Relaxed point defects in In4As3P (Pmm2)

Each is one defect in a periodic cell, named by the atoms that it adds and removes. Nearby atoms may have rearranged, and its site needn't be the most stable one. Unless it was free, the lattice is the bulk crystal's, which may come from another functional.

Zr in place of one In atom (As18In23P6Zr, charge +1), relaxed in r2SCAN+rVV10:
48
Lattice="0 8.5309 -6.0316 0 8.5309 6.0316 12.7926 0 0" pbc="T T T"
As 2.129 8.527 -4.512
As 6.394 8.525 -4.515
As 10.654 8.529 -4.518
In 10.622 6.342 -3.052
In 2.154 6.333 -3.048
In 6.392 6.348 -3.033
In 2.143 10.686 -3.01
In 6.397 10.705 -3.045
In 10.652 10.69 -3.018
As 0 2.219 -1.484
As 4.265 2.156 -1.495
As 8.519 2.156 -1.498
As 12.784 6.338 -1.503
As 4.262 6.377 -1.496
As 8.519 6.378 -1.492
As 4.278 10.703 -1.502
As 8.518 10.702 -1.504
As 12.791 10.697 -1.506
As 4.268 14.892 -1.501
As 8.513 14.887 -1.501
As 12.785 14.9 -1.498
In 4.269 8.542 -0.016
In 8.521 8.544 -0.014
In 12.788 8.546 -0.007
Zr 0.002 4.289 0.128
In 4.298 4.267 0.058
In 8.484 4.264 0.055
In 4.271 12.797 0.079
In 8.518 12.792 0.081
In 12.79 12.796 0.083
P 2.148 4.259 1.515
P 6.391 4.267 1.523
P 10.642 4.265 1.506
As 2.133 8.534 1.517
As 6.395 8.537 1.518
As 10.656 8.54 1.523
P 2.132 12.791 1.502
P 6.394 12.798 1.518
P 10.655 12.795 1.504
In 2.133 6.369 3.019
In 6.391 6.357 2.99
In 10.646 6.37 3.015
In 2.157 10.719 2.986
In 6.391 10.716 2.994
In 10.633 10.727 2.993
In -0.001 8.523 6.025
In 4.266 8.521 6.016
In 8.518 8.519 6.011

Zr in place of one In atom (As18In23P6Zr, charge -1, atomic moments summing to 1.2 μB), relaxed in r2SCAN+rVV10:
48
Lattice="0 8.5309 -6.0316 0 8.5309 6.0316 12.7926 0 0" pbc="T T T"
As 6.394 8.54 -4.51
As 10.661 8.549 -4.515
As 2.137 8.55 -4.516
In 2.112 6.367 -3.047
In 6.385 6.351 -3.036
In 10.67 6.365 -3.046
In 2.152 10.731 -3.017
In 6.396 10.715 -3.023
In 10.641 10.744 -3.032
As 0 2.165 -1.506
As 4.264 2.172 -1.515
As 8.528 2.183 -1.511
As 4.256 6.35 -1.51
As 8.522 6.361 -1.517
As 12.788 6.367 -1.506
As 4.277 10.673 -1.476
As 8.518 10.69 -1.483
As 12.788 10.706 -1.508
As 4.268 14.904 -1.48
As 8.514 14.915 -1.478
As 12.786 14.892 -1.502
In 8.531 0.028 -0.013
In 4.259 8.5 -0.009
In 8.523 8.512 -0.021
In 12.782 8.537 -0.042
In 4.263 4.257 0.102
In 8.515 4.277 0.099
Zr 12.791 4.265 0.106
In -0.001 12.797 0.077
In 4.263 12.788 0.081
In 8.527 12.802 0.082
P 2.138 4.259 1.519
P 6.39 4.265 1.528
P 10.647 4.276 1.507
As 2.123 8.517 1.512
As 6.395 8.521 1.523
As 10.649 8.522 1.513
P 2.132 12.799 1.507
P 6.393 12.796 1.512
P 10.658 12.798 1.507
In 2.142 6.327 3.005
In 6.391 6.345 3.013
In 10.636 6.335 3.005
In 2.118 10.7 2.984
In 6.4 10.71 2.998
In 10.674 10.703 2.986
In 0.003 8.527 6
In 4.264 8.551 6.012

Zr in place of one In atom (As18In23P6Zr, atomic moments summing to 0.6 μB), relaxed in r2SCAN+rVV10:
48
Lattice="0 8.5309 -6.0316 0 8.5309 6.0316 12.7926 0 0" pbc="T T T"
As 2.131 8.541 -4.519
As 6.393 8.533 -4.508
As 10.655 8.544 -4.523
In 2.129 6.35 -3.057
In 10.646 6.356 -3.059
In 6.389 6.35 -3.027
In 2.155 10.705 -3.009
In 6.397 10.711 -3.033
In 10.646 10.714 -3.021
As 0.001 2.211 -1.508
As 4.259 2.164 -1.507
As 8.528 2.169 -1.509
As 12.784 6.342 -1.525
As 4.253 6.363 -1.505
As 8.525 6.369 -1.503
As -0.001 10.689 -1.502
As 4.281 10.687 -1.482
As 8.517 10.694 -1.491
As 4.272 14.901 -1.485
As 8.507 14.902 -1.481
As 12.783 14.907 -1.5
In 4.266 8.518 -0.012
In 8.524 8.528 -0.015
In 12.787 8.522 -0.022
Zr 0.002 4.283 0.129
In 4.281 4.262 0.073
In 8.502 4.265 0.071
In 4.273 12.795 0.082
In 8.516 12.795 0.084
In 12.79 12.798 0.074
P 2.156 4.256 1.53
P 6.392 4.267 1.522
P 10.635 4.272 1.52
As 2.131 8.52 1.514
As 6.396 8.527 1.522
As 10.654 8.526 1.518
P 2.135 12.795 1.496
P 6.393 12.797 1.524
P 10.653 12.797 1.498
In 2.144 6.346 3.016
In 6.391 6.351 3.002
In 10.629 6.351 3.016
In 2.131 10.709 2.978
In 6.393 10.711 3
In 10.66 10.715 2.983
In 0 8.543 6.008
In 4.266 8.539 6.017
In 8.519 8.543 6.016

Zr in place of one In atom (As18In23P6Zr, charge -3, atomic moments summing to 1.1 μB), loosely relaxed in r2SCAN+rVV10:
48
Lattice="0 8.5309 -6.0316 0 8.5309 6.0316 12.7926 0 0" pbc="T T T"
As 2.187 8.467 -4.495
As 6.485 8.631 -4.482
As 10.732 8.585 -4.495
In 1.193 10.781 -3.646
In 6.385 6.395 -3.086
In 2.087 6.318 -3.006
In 10.672 6.398 -3.027
In 6.196 10.786 -2.939
In 10.556 10.763 -2.946
As 3.881 10.734 -1.706
As 4.283 2.193 -1.521
As 8.582 2.204 -1.519
As 8.52 6.343 -1.502
As 4.281 6.461 -1.537
As 8.387 10.697 -1.455
As 8.488 14.919 -1.461
As 12.771 14.855 -1.533
As 12.762 6.202 -1.442
As 12.675 10.606 -1.354
As 4.286 14.959 -1.4
As 0.03 2.288 -1.335
In 4.228 8.696 -0.086
In 4.333 0.072 0.049
In 8.608 0.053 -0.009
In 4.486 4.349 -0.011
In 12.745 8.383 0.026
In 8.507 8.508 0
In 4.233 12.702 0.003
In 8.505 12.801 0.109
In 12.791 12.783 0.097
In 8.713 4.258 0.164
Zr 0.46 4.285 0.435
P 10.877 4.229 1.514
P 6.535 4.277 1.531
As 6.351 8.54 1.505
As 2.127 8.562 1.527
P 2.142 12.795 1.514
P 6.353 12.796 1.506
P 10.653 12.823 1.526
As 10.62 8.499 1.574
P 2.667 4.367 1.708
In 10.594 6.274 2.989
In 2.184 6.432 3.049
In 6.342 6.356 3.005
In 2.056 10.731 3.028
In 6.427 10.712 3.004
In 10.781 10.724 3.027
In 0.081 8.499 5.963

Zr in place of one In atom (As18In23P6Zr, charge -2, atomic moments summing to 1.7 μB), relaxed in r2SCAN+rVV10:
48
Lattice="0 8.5309 -6.0316 0 8.5309 6.0316 12.7926 0 0" pbc="T T T"
As 2.154 8.548 -4.526
As 6.39 8.551 -4.492
As 10.663 8.567 -4.517
In 10.679 6.374 -3.064
In 6.389 6.347 -3.035
In 2.121 6.377 -3.043
In 2.139 10.736 -3.045
In 6.382 10.734 -3.008
In 10.634 10.739 -3.018
As 0.023 2.181 -1.514
As 4.266 2.174 -1.528
As 8.541 2.192 -1.506
As 4.264 6.333 -1.503
As 8.532 6.366 -1.527
As 12.786 6.372 -1.513
As 4.255 10.687 -1.475
As 8.508 10.689 -1.464
As 12.789 10.707 -1.509
As 4.28 14.901 -1.472
As 8.526 14.919 -1.475
As 12.787 14.905 -1.497
In 8.522 0.032 -0.004
In 4.256 8.5 -0.023
In 8.507 8.503 -0.012
In 12.774 8.536 -0.045
In 4.231 4.237 0.126
In 8.53 4.293 0.11
Zr 12.771 4.27 0.083
In 4.254 12.791 0.097
In 8.531 12.813 0.088
In 12.787 12.803 0.072
P 2.081 4.266 1.505
P 6.388 4.264 1.52
P 10.665 4.252 1.505
As 2.125 8.491 1.502
As 6.381 8.515 1.53
As 10.642 8.506 1.507
P 2.124 12.81 1.516
P 6.399 12.794 1.516
P 10.658 12.785 1.518
In 2.146 6.317 3.014
In 6.405 6.33 3.016
In 10.649 6.31 2.994
In 2.127 10.68 2.959
In 6.414 10.711 3.001
In 10.687 10.682 2.99
In 0.01 8.552 6.001
In 4.281 8.56 6.004

Zr in place of one In atom (As18In23P6Zr, charge -3, atomic moments summing to 1.1 μB), relaxed in HSE06:
48
Lattice="0 8.5309 -6.0316 0 8.5309 6.0316 12.7926 0 0" pbc="T T T"
As 2.177 8.464 -4.505
As 6.468 8.634 -4.481
As 10.724 8.581 -4.494
In 1.194 10.787 -3.66
In 6.393 6.399 -3.078
In 2.089 6.319 -3.01
In 10.682 6.395 -3.017
In 10.578 10.764 -2.958
In 6.208 10.783 -2.925
As 3.902 10.723 -1.685
As 4.282 2.192 -1.516
As 8.581 2.202 -1.513
As 8.527 6.349 -1.499
As 4.284 6.457 -1.541
As 8.412 10.7 -1.459
As 8.508 14.921 -1.459
As 12.775 14.86 -1.518
As 0.016 2.291 -1.352
As 12.774 6.219 -1.44
As 12.687 10.609 -1.358
As 4.285 14.949 -1.416
In 4.243 8.684 -0.08
In 4.322 0.06 0.041
In 8.599 0.053 -0.001
In 4.465 4.35 -0.004
In 12.752 8.395 0.029
In 8.51 8.512 0
In 4.239 12.702 0.007
In 8.512 12.802 0.111
In 12.79 12.778 0.097
In 8.686 4.263 0.162
Zr 0.434 4.277 0.427
P 10.843 4.226 1.502
P 6.516 4.273 1.534
As 6.362 8.536 1.513
As 2.138 8.57 1.522
P 2.144 12.789 1.516
P 6.361 12.802 1.513
P 10.654 12.82 1.537
As 10.619 8.49 1.569
P 2.634 4.387 1.684
In 10.612 6.265 2.987
In 2.173 6.435 3.04
In 6.36 6.352 3.012
In 2.057 10.73 3.034
In 6.424 10.714 3.008
In 10.773 10.712 3.024
In 0.065 8.518 5.963

Zr in place of one In atom (As18In23P6Zr, charge -2, atomic moments summing to 1.7 μB), relaxed in HSE06:
48
Lattice="0 8.5309 -6.0316 0 8.5309 6.0316 12.7926 0 0" pbc="T T T"
As 2.151 8.545 -4.526
As 6.389 8.554 -4.5
As 10.663 8.569 -4.519
In 10.679 6.376 -3.061
In 2.133 10.74 -3.056
In 2.112 6.377 -3.035
In 6.386 6.351 -3.038
In 6.379 10.73 -3.008
In 10.635 10.742 -3.024
As 0.02 2.185 -1.51
As 4.26 2.176 -1.527
As 8.539 2.189 -1.504
As 4.261 6.337 -1.504
As 8.529 6.364 -1.529
As 12.78 6.359 -1.507
As 4.247 10.684 -1.48
As 8.51 10.691 -1.463
As 12.788 10.701 -1.512
As 4.282 14.902 -1.468
As 8.531 14.918 -1.48
As 12.79 14.906 -1.501
In 4.274 0.031 -0.023
In 8.526 0.028 -0.005
In 4.257 8.503 -0.019
In 8.513 8.502 -0.014
In 12.779 8.526 -0.046
In 4.239 4.24 0.125
In 8.533 4.294 0.111
Zr 12.775 4.264 0.098
In 4.251 12.788 0.097
In 8.533 12.815 0.091
In 12.788 12.8 0.064
P 2.101 4.273 1.507
P 6.393 4.264 1.522
P 10.657 4.252 1.509
As 2.128 8.491 1.503
As 6.387 8.515 1.526
As 10.644 8.511 1.507
P 2.121 12.812 1.519
P 6.398 12.792 1.517
P 10.663 12.786 1.519
In 2.151 6.317 3.011
In 6.406 6.333 3.015
In 10.651 6.312 2.986
In 2.118 10.682 2.963
In 6.41 10.707 3.003
In 10.689 10.685 2.995
In 0.009 8.556 5.997
